Relaxed structures from a DFT study of an adlayer of NH2 on Ir(211)

They can include metastable forms and reference structures, such as a clean host or a free molecule. Learned potentials proposed many of the starting structures, and made any amorphous part.

A slab (H2Ir72N), relaxed in rev-vdW-DF2 with the first 36 atoms held:
75
Lattice="10.5678 0 0 -2.1136 10.3543 0 0 0 25" pbc="T T F"
Ir 9.511 0.863 6
Ir 7.397 2.589 6
Ir 5.284 4.314 6
Ir 3.17 6.04 6
Ir 1.057 7.766 6
Ir -1.057 9.492 6
Ir 3.523 0 6.788
Ir 1.409 1.726 6.788
Ir -0.705 3.451 6.788
Ir 7.75 5.177 6.788
Ir 5.636 6.903 6.788
Ir 3.523 8.629 6.788
Ir 5.988 0.863 7.575
Ir 3.875 2.589 7.575
Ir 1.761 4.314 7.575
Ir -0.352 6.04 7.575
Ir 8.102 7.766 7.575
Ir 5.988 9.492 7.575
Ir 0 0 8.363
Ir 8.454 1.726 8.363
Ir 6.341 3.451 8.363
Ir 4.227 5.177 8.363
Ir 2.114 6.903 8.363
Ir 0 8.629 8.363
Ir 2.466 0.863 9.151
Ir 0.352 2.589 9.151
Ir 8.806 4.314 9.151
Ir 6.693 6.04 9.151
Ir 4.579 7.766 9.151
Ir 2.466 9.492 9.151
Ir 7.045 0 9.938
Ir 4.932 1.726 9.938
Ir 2.818 3.451 9.938
Ir 0.705 5.177 9.938
Ir -1.409 6.903 9.938
Ir 7.045 8.629 9.938
Ir 9.496 0.844 10.719
Ir 7.38 2.569 10.719
Ir 5.272 4.292 10.718
Ir 3.157 6.024 10.717
Ir 1.038 7.75 10.718
Ir -1.073 9.47 10.719
Ir 1.39 1.7 11.455
Ir 9.842 3.427 11.455
Ir 7.733 5.151 11.455
Ir 5.617 6.876 11.459
Ir 3.5 8.604 11.459
Ir 1.387 10.333 11.455
Ir 5.986 0.877 12.259
Ir 3.867 2.61 12.274
Ir 1.765 4.319 12.254
Ir -0.329 6.036 12.274
Ir 8.116 7.766 12.259
Ir 5.994 9.498 12.257
Ir 6.347 3.456 13.148
Ir 4.23 5.179 13.133
Ir 2.115 6.907 13.133
Ir 0.003 8.636 13.148
Ir 8.451 1.726 13.154
Ir -2.113 10.351 13.154
Ir 2.452 0.851 13.773
Ir 0.319 2.548 13.767
Ir 8.798 4.299 13.773
Ir 6.683 6.031 13.779
Ir 4.576 7.762 13.781
Ir 2.459 9.479 13.779
Ir 4.867 1.652 14.501
Ir 9.1 6.825 14.501
Ir 6.995 8.554 14.501
Ir 4.868 10.29 14.501
Ir 2.778 3.384 14.554
Ir 0.647 5.124 14.554
N 1.934 4.525 16.079
H 2.536 5.263 16.456
H 1.503 3.998 16.842

A slab (H2Ir72N), relaxed in rev-vdW-DF2 with the first 36 atoms held:
75
Lattice="10.5678 0 0 -2.1136 10.3543 0 0 0 25" pbc="T T F"
Ir 9.511 0.863 6
Ir 7.397 2.589 6
Ir 5.284 4.314 6
Ir 3.17 6.04 6
Ir 1.057 7.766 6
Ir -1.057 9.492 6
Ir 3.523 0 6.788
Ir 1.409 1.726 6.788
Ir -0.705 3.451 6.788
Ir 7.75 5.177 6.788
Ir 5.636 6.903 6.788
Ir 3.523 8.629 6.788
Ir 5.988 0.863 7.575
Ir 3.875 2.589 7.575
Ir 1.761 4.314 7.575
Ir -0.352 6.04 7.575
Ir 8.102 7.766 7.575
Ir 5.988 9.492 7.575
Ir 0 0 8.363
Ir 8.454 1.726 8.363
Ir 6.341 3.451 8.363
Ir 4.227 5.177 8.363
Ir 2.114 6.903 8.363
Ir 0 8.629 8.363
Ir 2.466 0.863 9.151
Ir 0.352 2.589 9.151
Ir 8.806 4.314 9.151
Ir 6.693 6.04 9.151
Ir 4.579 7.766 9.151
Ir 2.466 9.492 9.151
Ir 7.045 0 9.938
Ir 4.932 1.726 9.938
Ir 2.818 3.451 9.938
Ir 0.705 5.177 9.938
Ir -1.409 6.903 9.938
Ir 7.045 8.629 9.938
Ir 9.495 0.838 10.732
Ir 7.383 2.578 10.708
Ir 5.267 4.294 10.718
Ir 3.154 6.019 10.718
Ir 1.05 7.749 10.708
Ir -1.078 9.47 10.731
Ir 1.373 1.682 11.476
Ir 9.841 3.425 11.451
Ir 7.729 5.157 11.457
Ir 5.61 6.871 11.458
Ir 3.507 8.604 11.457
Ir 1.388 10.328 11.451
Ir 5.998 0.874 12.246
Ir -0.343 6.052 12.246
Ir 3.878 2.599 12.253
Ir 1.771 4.319 12.253
Ir 8.105 7.762 12.252
Ir 5.984 9.494 12.252
Ir 8.451 1.735 13.137
Ir 6.343 3.442 13.134
Ir 4.232 5.183 13.137
Ir 2.103 6.903 13.134
Ir 0.01 8.627 13.137
Ir 0.033 0.04 13.268
Ir 2.509 0.862 13.782
Ir 0.343 2.63 13.782
Ir 8.789 4.299 13.778
Ir 6.685 6.027 13.784
Ir 4.568 7.755 13.784
Ir 2.455 9.471 13.778
Ir 4.891 1.657 14.498
Ir 2.77 3.392 14.503
Ir 0.646 5.124 14.498
Ir 9.114 6.809 14.49
Ir 6.961 8.526 14.52
Ir 4.848 10.292 14.49
N 8.17 10.006 15.291
H 9.824 0.423 15.785
H -1.55 9.711 15.786

A slab (H8Ir72N4), relaxed in rev-vdW-DF2 with the first 36 atoms held:
84
Lattice="10.5678 0 0 -2.1136 10.3543 0 0 0 25" pbc="T T F"
Ir 9.511 0.863 6
Ir 7.397 2.589 6
Ir 5.284 4.314 6
Ir 3.17 6.04 6
Ir 1.057 7.766 6
Ir -1.057 9.492 6
Ir 3.523 0 6.788
Ir 1.409 1.726 6.788
Ir -0.705 3.451 6.788
Ir 7.75 5.177 6.788
Ir 5.636 6.903 6.788
Ir 3.523 8.629 6.788
Ir 5.988 0.863 7.575
Ir 3.875 2.589 7.575
Ir 1.761 4.314 7.575
Ir -0.352 6.04 7.575
Ir 8.102 7.766 7.575
Ir 5.988 9.492 7.575
Ir 0 0 8.363
Ir 8.454 1.726 8.363
Ir 6.341 3.451 8.363
Ir 4.227 5.177 8.363
Ir 2.114 6.903 8.363
Ir 0 8.629 8.363
Ir 2.466 0.863 9.151
Ir 0.352 2.589 9.151
Ir 8.806 4.314 9.151
Ir 6.693 6.04 9.151
Ir 4.579 7.766 9.151
Ir 2.466 9.492 9.151
Ir 7.045 0 9.938
Ir 4.932 1.726 9.938
Ir 2.818 3.451 9.938
Ir 0.705 5.177 9.938
Ir -1.409 6.903 9.938
Ir 7.045 8.629 9.938
Ir 9.495 0.843 10.713
Ir 7.38 2.57 10.713
Ir 5.265 4.291 10.71
Ir 3.154 6.02 10.713
Ir 1.039 7.747 10.713
Ir -1.076 9.469 10.71
Ir 1.395 1.71 11.459
Ir 9.849 3.432 11.469
Ir 7.734 5.157 11.458
Ir 5.622 6.887 11.459
Ir 3.508 8.609 11.469
Ir 1.393 10.334 11.458
Ir 6.005 0.863 12.284
Ir 3.89 2.61 12.288
Ir 1.761 4.33 12.289
Ir -0.337 6.04 12.284
Ir 8.118 7.787 12.288
Ir 5.988 9.507 12.288
Ir 0.018 0.017 13.12
Ir 8.468 1.743 13.132
Ir 6.346 3.459 13.12
Ir 4.245 5.194 13.119
Ir 2.127 6.92 13.132
Ir 0.005 8.636 13.121
Ir 2.454 0.854 13.763
Ir 0.332 2.562 13.777
Ir 8.782 4.283 13.768
Ir 6.681 6.03 13.763
Ir 4.559 7.74 13.777
Ir 2.441 9.46 13.769
Ir 4.849 1.687 14.547
Ir 9.077 6.863 14.547
Ir 7.021 0.009 14.633
Ir 2.822 3.364 14.557
Ir 0.679 5.186 14.633
Ir 7.048 8.541 14.556
N 2.262 4.742 15.97
N 6.484 9.909 15.976
H 9.256 0.334 16.088
N 5.993 1.083 16.143
H 2.921 5.521 16.074
N -0.357 6.246 16.147
H 6.562 1.797 16.607
H 0.208 6.956 16.622
H 5.521 0.5 16.837
H -0.835 5.657 16.832
H 1.967 4.398 16.888
H 6.184 9.56 16.889

A slab (H8Ir72N4), relaxed in rev-vdW-DF2 with the first 36 atoms held:
84
Lattice="10.5678 0 0 -2.1136 10.3543 0 0 0 25" pbc="T T F"
Ir 9.511 0.863 6
Ir 7.397 2.589 6
Ir 5.284 4.314 6
Ir 3.17 6.04 6
Ir 1.057 7.766 6
Ir -1.057 9.492 6
Ir 3.523 0 6.788
Ir 1.409 1.726 6.788
Ir -0.705 3.451 6.788
Ir 7.75 5.177 6.788
Ir 5.636 6.903 6.788
Ir 3.523 8.629 6.788
Ir 5.988 0.863 7.575
Ir 3.875 2.589 7.575
Ir 1.761 4.314 7.575
Ir -0.352 6.04 7.575
Ir 8.102 7.766 7.575
Ir 5.988 9.492 7.575
Ir 0 0 8.363
Ir 8.454 1.726 8.363
Ir 6.341 3.451 8.363
Ir 4.227 5.177 8.363
Ir 2.114 6.903 8.363
Ir 0 8.629 8.363
Ir 2.466 0.863 9.151
Ir 0.352 2.589 9.151
Ir 8.806 4.314 9.151
Ir 6.693 6.04 9.151
Ir 4.579 7.766 9.151
Ir 2.466 9.492 9.151
Ir 7.045 0 9.938
Ir 4.932 1.726 9.938
Ir 2.818 3.451 9.938
Ir 0.705 5.177 9.938
Ir -1.409 6.903 9.938
Ir 7.045 8.629 9.938
Ir 9.493 0.843 10.714
Ir 7.381 2.569 10.714
Ir 5.268 4.293 10.714
Ir 3.155 6.015 10.708
Ir 1.039 7.744 10.712
Ir -1.078 9.471 10.708
Ir 1.391 1.707 11.459
Ir 9.849 3.443 11.463
Ir 7.744 5.161 11.463
Ir 5.621 6.881 11.459
Ir 3.51 8.609 11.461
Ir 1.393 10.338 11.462
Ir 5.995 0.871 12.263
Ir 3.892 2.608 12.3
Ir 1.757 4.331 12.28
Ir 8.119 7.765 12.28
Ir 6.004 9.512 12.3
Ir -0.341 6.054 12.353
Ir 0.011 0 13.121
Ir 8.465 1.741 13.143
Ir 6.353 3.465 13.144
Ir 4.225 5.188 13.12
Ir 2.139 6.917 13.099
Ir 0.009 8.656 13.099
Ir 2.465 0.851 13.768
Ir 0.32 2.556 13.759
Ir 8.78 4.284 13.778
Ir 6.669 6.001 13.759
Ir 4.568 7.763 13.768
Ir 2.443 9.463 13.776
Ir 2.777 3.368 14.539
Ir 6.972 8.572 14.539
Ir 4.878 1.688 14.56
Ir 0.761 5.112 14.632
Ir 9.084 6.944 14.632
Ir 4.906 10.293 14.56
H 0.859 7.524 15.712
N 0.211 6.73 15.815
N 6.222 1.148 16.063
N 1.865 4.218 16.19
N 7.987 7.848 16.19
H 6.838 1.903 16.38
H 1.347 3.569 16.786
H 2.419 4.863 16.761
H 0.047 6.529 16.806
H 7.453 7.21 16.785
H 8.508 8.519 16.762
H 5.819 0.655 16.862

A slab (H8Ir72N4), relaxed in rev-vdW-DF2 with the first 36 atoms held:
84
Lattice="10.5678 0 0 -2.1136 10.3543 0 0 0 25" pbc="T T F"
Ir 9.511 0.863 6
Ir 7.397 2.589 6
Ir 5.284 4.314 6
Ir 3.17 6.04 6
Ir 1.057 7.766 6
Ir -1.057 9.492 6
Ir 3.523 0 6.788
Ir 1.409 1.726 6.788
Ir -0.705 3.451 6.788
Ir 7.75 5.177 6.788
Ir 5.636 6.903 6.788
Ir 3.523 8.629 6.788
Ir 5.988 0.863 7.575
Ir 3.875 2.589 7.575
Ir 1.761 4.314 7.575
Ir -0.352 6.04 7.575
Ir 8.102 7.766 7.575
Ir 5.988 9.492 7.575
Ir 0 0 8.363
Ir 8.454 1.726 8.363
Ir 6.341 3.451 8.363
Ir 4.227 5.177 8.363
Ir 2.114 6.903 8.363
Ir 0 8.629 8.363
Ir 2.466 0.863 9.151
Ir 0.352 2.589 9.151
Ir 8.806 4.314 9.151
Ir 6.693 6.04 9.151
Ir 4.579 7.766 9.151
Ir 2.466 9.492 9.151
Ir 7.045 0 9.938
Ir 4.932 1.726 9.938
Ir 2.818 3.451 9.938
Ir 0.705 5.177 9.938
Ir -1.409 6.903 9.938
Ir 7.045 8.629 9.938
Ir 9.494 0.843 10.713
Ir 7.38 2.57 10.713
Ir 5.265 4.292 10.71
Ir 3.154 6.02 10.713
Ir 1.039 7.747 10.713
Ir -1.076 9.468 10.71
Ir 1.395 1.71 11.459
Ir 9.849 3.432 11.469
Ir 7.734 5.157 11.458
Ir 5.622 6.887 11.458
Ir 3.508 8.609 11.469
Ir 1.393 10.334 11.458
Ir 6.004 0.863 12.284
Ir 3.891 2.61 12.288
Ir 1.761 4.33 12.288
Ir -0.336 6.04 12.284
Ir 8.117 7.787 12.287
Ir 5.988 9.507 12.289
Ir 0.018 0.016 13.119
Ir 8.468 1.743 13.132
Ir 6.347 3.459 13.121
Ir 4.245 5.194 13.12
Ir 2.127 6.92 13.133
Ir 0.005 8.637 13.12
Ir 2.454 0.853 13.763
Ir 0.331 2.562 13.777
Ir 8.782 4.284 13.77
Ir 6.681 6.031 13.763
Ir 4.559 7.74 13.777
Ir 2.441 9.46 13.768
Ir 4.85 1.687 14.546
Ir 9.076 6.865 14.547
Ir 7.021 0.009 14.633
Ir 2.821 3.364 14.556
Ir 0.682 5.186 14.633
Ir 7.049 8.541 14.557
N 2.248 4.718 15.985
N 6.489 9.917 15.971
H 9.261 0.342 16.076
N 5.991 1.08 16.144
H 2.905 5.495 16.112
N -0.331 6.282 16.138
H 6.559 1.793 16.61
H 0.243 7.005 16.582
H 5.518 0.496 16.836
H -0.794 5.71 16.847
H 1.94 4.358 16.891
H 6.193 9.572 16.888

A slab (H8Ir72N4), relaxed in rev-vdW-DF2 with the first 36 atoms held:
84
Lattice="10.5678 0 0 -2.1136 10.3543 0 0 0 25" pbc="T T F"
Ir 9.511 0.863 6
Ir 7.397 2.589 6
Ir 5.284 4.314 6
Ir 3.17 6.04 6
Ir 1.057 7.766 6
Ir -1.057 9.492 6
Ir 3.523 0 6.788
Ir 1.409 1.726 6.788
Ir -0.705 3.451 6.788
Ir 7.75 5.177 6.788
Ir 5.636 6.903 6.788
Ir 3.523 8.629 6.788
Ir 5.988 0.863 7.575
Ir 3.875 2.589 7.575
Ir 1.761 4.314 7.575
Ir -0.352 6.04 7.575
Ir 8.102 7.766 7.575
Ir 5.988 9.492 7.575
Ir 0 0 8.363
Ir 8.454 1.726 8.363
Ir 6.341 3.451 8.363
Ir 4.227 5.177 8.363
Ir 2.114 6.903 8.363
Ir 0 8.629 8.363
Ir 2.466 0.863 9.151
Ir 0.352 2.589 9.151
Ir 8.806 4.314 9.151
Ir 6.693 6.04 9.151
Ir 4.579 7.766 9.151
Ir 2.466 9.492 9.151
Ir 7.045 0 9.938
Ir 4.932 1.726 9.938
Ir 2.818 3.451 9.938
Ir 0.705 5.177 9.938
Ir -1.409 6.903 9.938
Ir 7.045 8.629 9.938
Ir 9.496 0.831 10.731
Ir 7.386 2.574 10.701
Ir 5.265 4.293 10.712
Ir 3.151 6.015 10.708
Ir 1.047 7.75 10.706
Ir -1.085 9.471 10.729
Ir 1.384 1.691 11.477
Ir 9.848 3.426 11.456
Ir 7.731 5.161 11.468
Ir 5.617 6.879 11.463
Ir 3.509 8.609 11.463
Ir 1.392 10.336 11.457
Ir 5.981 0.885 12.277
Ir 3.893 2.592 12.283
Ir 1.78 4.33 12.288
Ir -0.34 6.046 12.255
Ir 8.121 7.761 12.276
Ir 5.974 9.513 12.28
Ir 8.455 1.738 13.119
Ir 6.357 3.457 13.101
Ir 4.242 5.2 13.103
Ir 2.11 6.908 13.108
Ir 0.011 8.641 13.134
Ir 0.044 0.058 13.258
Ir 2.499 0.847 13.781
Ir 0.35 2.636 13.774
Ir 8.778 4.282 13.775
Ir 6.693 6.038 13.787
Ir 4.569 7.756 13.78
Ir 2.434 9.45 13.765
Ir 9.125 6.836 14.539
Ir 6.958 8.533 14.532
Ir 4.872 10.289 14.527
Ir 4.946 1.72 14.643
Ir 2.755 3.441 14.556
Ir 0.685 5.124 14.559
N 8.174 10.023 15.279
H 9.833 0.451 15.76
H -1.541 9.732 15.765
N 4.263 3.241 15.937
H 4.895 4.05 15.976
N -0.129 6.301 16.074
N 6.125 0.848 16.165
H 0.489 7.043 16.416
H 6.684 1.52 16.698
H 5.618 0.228 16.8
H 4.016 2.933 16.881
H -0.541 5.792 16.858

A slab (H12Ir72N6), relaxed in rev-vdW-DF2 with the first 36 atoms held:
90
Lattice="10.5678 0 0 -2.1136 10.3543 0 0 0 25" pbc="T T F"
Ir 9.511 0.863 6
Ir 7.397 2.589 6
Ir 5.284 4.314 6
Ir 3.17 6.04 6
Ir 1.057 7.766 6
Ir -1.057 9.492 6
Ir 3.523 0 6.788
Ir 1.409 1.726 6.788
Ir -0.705 3.451 6.788
Ir 7.75 5.177 6.788
Ir 5.636 6.903 6.788
Ir 3.523 8.629 6.788
Ir 5.988 0.863 7.575
Ir 3.875 2.589 7.575
Ir 1.761 4.314 7.575
Ir -0.352 6.04 7.575
Ir 8.102 7.766 7.575
Ir 5.988 9.492 7.575
Ir 0 0 8.363
Ir 8.454 1.726 8.363
Ir 6.341 3.451 8.363
Ir 4.227 5.177 8.363
Ir 2.114 6.903 8.363
Ir 0 8.629 8.363
Ir 2.466 0.863 9.151
Ir 0.352 2.589 9.151
Ir 8.806 4.314 9.151
Ir 6.693 6.04 9.151
Ir 4.579 7.766 9.151
Ir 2.466 9.492 9.151
Ir 7.045 0 9.938
Ir 4.932 1.726 9.938
Ir 2.818 3.451 9.938
Ir 0.705 5.177 9.938
Ir -1.409 6.903 9.938
Ir 7.045 8.629 9.938
Ir 9.493 0.841 10.711
Ir 7.378 2.565 10.691
Ir 5.266 4.292 10.711
Ir 3.151 6.016 10.691
Ir 1.039 7.744 10.711
Ir -1.076 9.467 10.691
Ir 1.398 1.711 11.46
Ir 9.852 3.438 11.46
Ir 7.739 5.163 11.46
Ir 5.624 6.89 11.46
Ir 3.512 8.614 11.46
Ir 1.397 10.341 11.46
Ir 5.994 0.87 12.281
Ir 3.89 2.607 12.348
Ir 1.767 4.321 12.281
Ir -0.337 6.058 12.348
Ir 8.108 7.773 12.281
Ir 6.003 9.51 12.348
Ir 0.03 0.004 13.083
Ir 8.452 1.756 13.083
Ir 6.371 3.455 13.083
Ir 4.225 5.208 13.082
Ir 2.144 6.906 13.083
Ir -0.003 8.659 13.082
Ir 0.326 2.555 13.742
Ir 6.666 6.007 13.742
Ir 2.439 9.458 13.742
Ir 2.441 0.832 13.771
Ir 8.782 4.284 13.771
Ir 4.555 7.735 13.771
Ir 6.994 0.014 14.63
Ir 4.956 1.678 14.63
Ir 2.767 3.466 14.63
Ir 0.729 5.13 14.63
Ir 9.108 6.917 14.631
Ir 7.07 8.581 14.63
H 9.357 0.674 15.616
H 5.13 4.126 15.616
H 0.903 7.577 15.616
N 4.487 3.338 15.775
N 0.26 6.789 15.775
N 6.6 10.241 15.776
N 5.804 0.638 16.227
N 1.577 4.09 16.227
N 7.918 7.541 16.227
H 0.986 3.364 16.639
H 7.327 6.816 16.639
H 3.099 10.267 16.639
H 4.348 3.169 16.777
H 0.122 6.621 16.777
H 6.462 10.071 16.777
H 6.257 1.192 16.961
H 2.03 4.644 16.961
H 8.371 8.095 16.961

A slab (H12Ir72N6), relaxed in rev-vdW-DF2 with the first 36 atoms held:
90
Lattice="10.5678 0 0 -2.1136 10.3543 0 0 0 25" pbc="T T F"
Ir 9.511 0.863 6
Ir 7.397 2.589 6
Ir 5.284 4.314 6
Ir 3.17 6.04 6
Ir 1.057 7.766 6
Ir -1.057 9.492 6
Ir 3.523 0 6.788
Ir 1.409 1.726 6.788
Ir -0.705 3.451 6.788
Ir 7.75 5.177 6.788
Ir 5.636 6.903 6.788
Ir 3.523 8.629 6.788
Ir 5.988 0.863 7.575
Ir 3.875 2.589 7.575
Ir 1.761 4.314 7.575
Ir -0.352 6.04 7.575
Ir 8.102 7.766 7.575
Ir 5.988 9.492 7.575
Ir 0 0 8.363
Ir 8.454 1.726 8.363
Ir 6.341 3.451 8.363
Ir 4.227 5.177 8.363
Ir 2.114 6.903 8.363
Ir 0 8.629 8.363
Ir 2.466 0.863 9.151
Ir 0.352 2.589 9.151
Ir 8.806 4.314 9.151
Ir 6.693 6.04 9.151
Ir 4.579 7.766 9.151
Ir 2.466 9.492 9.151
Ir 7.045 0 9.938
Ir 4.932 1.726 9.938
Ir 2.818 3.451 9.938
Ir 0.705 5.177 9.938
Ir -1.409 6.903 9.938
Ir 7.045 8.629 9.938
Ir 9.492 0.839 10.7
Ir 7.377 2.566 10.702
Ir 5.265 4.289 10.702
Ir 3.151 6.017 10.7
Ir 1.036 7.743 10.702
Ir -1.075 9.467 10.702
Ir 1.398 1.702 11.46
Ir 9.842 3.436 11.46
Ir 7.741 5.166 11.464
Ir 5.625 6.879 11.46
Ir 3.501 8.613 11.46
Ir 1.4 10.344 11.464
Ir 5.994 0.878 12.319
Ir 3.888 2.597 12.319
Ir 1.767 4.321 12.288
Ir -0.347 6.055 12.319
Ir 8.116 7.774 12.319
Ir 5.994 9.498 12.288
Ir 0.006 0.008 13.079
Ir 8.46 1.733 13.079
Ir 6.369 3.486 13.093
Ir 4.233 5.185 13.079
Ir 2.12 6.91 13.079
Ir 0.028 8.663 13.093
Ir 0.325 2.555 13.728
Ir 4.552 7.732 13.728
Ir 2.45 0.834 13.774
Ir 8.781 4.293 13.774
Ir 6.677 6.011 13.774
Ir 2.44 9.47 13.774
Ir 2.753 3.441 14.624
Ir 0.708 5.111 14.624
Ir 6.98 8.618 14.624
Ir 4.935 10.289 14.624
Ir 4.954 1.755 14.66
Ir -1.386 6.932 14.66
H 7.272 2.325 15.758
H 5.051 4.141 15.756
H 0.932 7.502 15.757
H -1.289 9.318 15.756
N 6.635 1.522 15.861
N 4.392 3.357 15.861
N 0.295 6.7 15.861
N 8.62 8.533 15.861
N 1.508 4.004 16.198
N 5.736 9.181 16.198
H 0.905 3.264 16.566
H 5.131 8.442 16.566
H 6.482 1.302 16.851
H 4.208 3.163 16.851
H 0.142 6.479 16.851
H 8.436 8.34 16.85
H 1.94 4.533 16.963
H 6.168 9.711 16.963

A slab (H12Ir72N6), relaxed in rev-vdW-DF2 with the first 36 atoms held:
90
Lattice="10.5678 0 0 -2.1136 10.3543 0 0 0 25" pbc="T T F"
Ir 9.511 0.863 6
Ir 7.397 2.589 6
Ir 5.284 4.314 6
Ir 3.17 6.04 6
Ir 1.057 7.766 6
Ir -1.057 9.492 6
Ir 3.523 0 6.788
Ir 1.409 1.726 6.788
Ir -0.705 3.451 6.788
Ir 7.75 5.177 6.788
Ir 5.636 6.903 6.788
Ir 3.523 8.629 6.788
Ir 5.988 0.863 7.575
Ir 3.875 2.589 7.575
Ir 1.761 4.314 7.575
Ir -0.352 6.04 7.575
Ir 8.102 7.766 7.575
Ir 5.988 9.492 7.575
Ir 0 0 8.363
Ir 8.454 1.726 8.363
Ir 6.341 3.451 8.363
Ir 4.227 5.177 8.363
Ir 2.114 6.903 8.363
Ir 0 8.629 8.363
Ir 2.466 0.863 9.151
Ir 0.352 2.589 9.151
Ir 8.806 4.314 9.151
Ir 6.693 6.04 9.151
Ir 4.579 7.766 9.151
Ir 2.466 9.492 9.151
Ir 7.045 0 9.938
Ir 4.932 1.726 9.938
Ir 2.818 3.451 9.938
Ir 0.705 5.177 9.938
Ir -1.409 6.903 9.938
Ir 7.045 8.629 9.938
Ir 9.49 0.84 10.702
Ir 7.379 2.564 10.702
Ir 5.265 4.291 10.7
Ir 3.15 6.017 10.702
Ir 1.038 7.741 10.702
Ir -1.076 9.468 10.699
Ir 1.388 1.71 11.46
Ir 9.855 3.441 11.464
Ir 7.739 5.153 11.46
Ir 5.615 6.887 11.46
Ir 3.514 8.618 11.464
Ir 1.398 10.33 11.46
Ir 6.002 0.871 12.319
Ir 3.88 2.595 12.287
Ir 1.767 4.329 12.319
Ir -0.339 6.048 12.318
Ir 8.108 7.773 12.287
Ir 5.994 9.507 12.318
Ir 0.006 0.007 13.079
Ir 8.482 1.759 13.093
Ir 6.347 3.458 13.079
Ir 4.233 5.185 13.079
Ir 2.141 6.937 13.093
Ir 0.005 8.636 13.078
Ir 2.438 0.828 13.728
Ir 6.666 6.006 13.728
Ir 0.326 2.567 13.774
Ir 8.791 4.285 13.774
Ir 4.554 7.744 13.774
Ir 2.45 9.461 13.775
Ir 4.866 1.716 14.624
Ir 2.822 3.386 14.624
Ir 9.094 6.892 14.624
Ir 7.047 8.562 14.624
Ir 7.068 0.028 14.66
Ir 0.727 5.205 14.66
H 9.387 0.601 15.754
H 7.163 2.412 15.761
H 3.044 5.776 15.76
H 0.824 7.593 15.754
N 6.504 1.627 15.862
N 2.408 4.973 15.862
N 0.166 6.808 15.859
N 6.637 10.153 15.86
N 3.62 2.277 16.198
N 7.849 7.455 16.198
H 3.016 1.537 16.563
H 7.246 6.716 16.567
H -0.019 6.614 16.849
H 6.484 9.936 16.85
H 6.317 1.431 16.851
H 2.253 4.752 16.851
H 4.051 2.805 16.964
H 8.281 7.985 16.962

A slab (H12Ir72N6), relaxed in rev-vdW-DF2 with the first 36 atoms held:
90
Lattice="10.5678 0 0 -2.1136 10.3543 0 0 0 25" pbc="T T F"
Ir 9.511 0.863 6
Ir 7.397 2.589 6
Ir 5.284 4.314 6
Ir 3.17 6.04 6
Ir 1.057 7.766 6
Ir -1.057 9.492 6
Ir 3.523 0 6.788
Ir 1.409 1.726 6.788
Ir -0.705 3.451 6.788
Ir 7.75 5.177 6.788
Ir 5.636 6.903 6.788
Ir 3.523 8.629 6.788
Ir 5.988 0.863 7.575
Ir 3.875 2.589 7.575
Ir 1.761 4.314 7.575
Ir -0.352 6.04 7.575
Ir 8.102 7.766 7.575
Ir 5.988 9.492 7.575
Ir 0 0 8.363
Ir 8.454 1.726 8.363
Ir 6.341 3.451 8.363
Ir 4.227 5.177 8.363
Ir 2.114 6.903 8.363
Ir 0 8.629 8.363
Ir 2.466 0.863 9.151
Ir 0.352 2.589 9.151
Ir 8.806 4.314 9.151
Ir 6.693 6.04 9.151
Ir 4.579 7.766 9.151
Ir 2.466 9.492 9.151
Ir 7.045 0 9.938
Ir 4.932 1.726 9.938
Ir 2.818 3.451 9.938
Ir 0.705 5.177 9.938
Ir -1.409 6.903 9.938
Ir 7.045 8.629 9.938
Ir 9.49 0.84 10.702
Ir 7.379 2.564 10.702
Ir 5.265 4.291 10.7
Ir 3.15 6.017 10.702
Ir 1.038 7.741 10.702
Ir -1.076 9.468 10.699
Ir 1.388 1.71 11.46
Ir 9.855 3.441 11.464
Ir 7.739 5.153 11.46
Ir 5.615 6.887 11.46
Ir 3.514 8.618 11.464
Ir 1.398 10.33 11.46
Ir 6.002 0.871 12.319
Ir 3.881 2.595 12.287
Ir 1.767 4.329 12.319
Ir -0.339 6.048 12.319
Ir 8.108 7.772 12.287
Ir 5.994 9.507 12.318
Ir 0.006 0.007 13.079
Ir 8.482 1.76 13.093
Ir 6.347 3.459 13.079
Ir 4.233 5.185 13.079
Ir 2.142 6.937 13.093
Ir 0.005 8.636 13.078
Ir 2.438 0.829 13.728
Ir 6.666 6.006 13.728
Ir 0.327 2.567 13.774
Ir 8.79 4.285 13.774
Ir 4.554 7.745 13.774
Ir 2.45 9.462 13.774
Ir 4.867 1.716 14.624
Ir 2.822 3.386 14.624
Ir 9.094 6.893 14.624
Ir 7.047 8.563 14.624
Ir 7.07 0.027 14.66
Ir 0.729 5.204 14.66
H 9.387 0.6 15.757
H 7.163 2.413 15.757
H 3.045 5.775 15.762
H 0.825 7.592 15.753
N 6.505 1.628 15.86
N 2.408 4.972 15.864
N 0.167 6.808 15.859
N 6.637 10.152 15.861
N 3.62 2.277 16.198
N 7.848 7.455 16.198
H 3.015 1.537 16.564
H 7.245 6.716 16.566
H 6.32 1.432 16.849
H -0.017 6.613 16.848
H 2.253 4.75 16.852
H 6.483 9.931 16.851
H 4.051 2.806 16.964
H 8.28 7.985 16.962
